Relaxed structures: P63/mmc CrSb(10-10) on P63/mmc AuSn(10-10)

1 cell of CrSb(10-10) on 1 of AuSn(10-10), with [1-210] along [1-210]; the film is strained by +4.2% and +1.5% in the plane and −3.1% along its normal. The learned potential PET-MAD placed the film on the substrate, for up to three pairs of terminations. DFT then relaxed up to 6 Å on each side of the interface, with the rest of the substrate held and the rest of the film rigid, and the same atoms of each slab alone.

The interface (8 Au, 8 Cr, 8 Sb and 8 Sn atoms), relaxed in r2SCAN+rVV10:
32
Lattice="4.3343 0 0 0 5.5855 0 0 0 40.96" pbc="T T F"
Sn 0.019 1.395 6.712
Au 2.187 2.8 7.854
Au 2.185 5.575 7.862
Sn 0.018 4.188 8.968
Sn 2.168 1.397 10.351
Au 0 0 11.509
Au 0 2.793 11.509
Sn 2.167 4.189 12.76
Sn 0 1.396 14.011
Au 2.167 2.794 15.267
Au 2.168 5.582 15.265
Sn 0 4.187 16.492
Sn 2.171 1.394 17.737
Au 0.001 2.787 18.976
Au 0.006 5.585 18.974
Sn 2.171 4.186 20.186
Sb 0.006 1.39 21.499
Cr 2.173 2.788 22.638
Cr 2.174 5.578 22.639
Sb 0.006 4.183 23.743
Sb 2.174 1.39 25.034
Cr 0.007 2.803 26.148
Cr 0.007 5.562 26.149
Sb 2.174 4.182 27.34
Sb 0.007 1.39 28.503
Cr 2.174 2.786 29.667
Cr 2.174 5.579 29.667
Sb 0.007 4.182 30.831
Sb 2.174 1.39 31.994
Cr 0.007 2.786 33.157
Cr 0.007 5.579 33.157
Sb 2.174 4.182 34.321

The strained slab of P63/mmc CrSb(10-10) alone (8 Cr and 8 Sb atoms), relaxed in r2SCAN+rVV10:
16
Lattice="4.3343 0 0 0 5.5855 0 0 0 25.92" pbc="T T F"
Sb 0.008 1.385 6.638
Cr 2.175 0.016 7.701
Cr 2.175 2.755 7.701
Sb 0.008 4.178 8.723
Sb 2.175 1.385 10.103
Cr 0.008 2.803 11.188
Cr 0.008 5.554 11.188
Sb 2.175 4.178 12.378
Sb 0.008 1.385 13.542
Cr 2.175 2.782 14.705
Cr 2.175 5.575 14.705
Sb 0.008 4.178 15.869
Sb 2.175 1.385 17.032
Cr 0.008 2.782 18.196
Cr 0.008 5.575 18.196
Sb 2.175 4.178 19.359
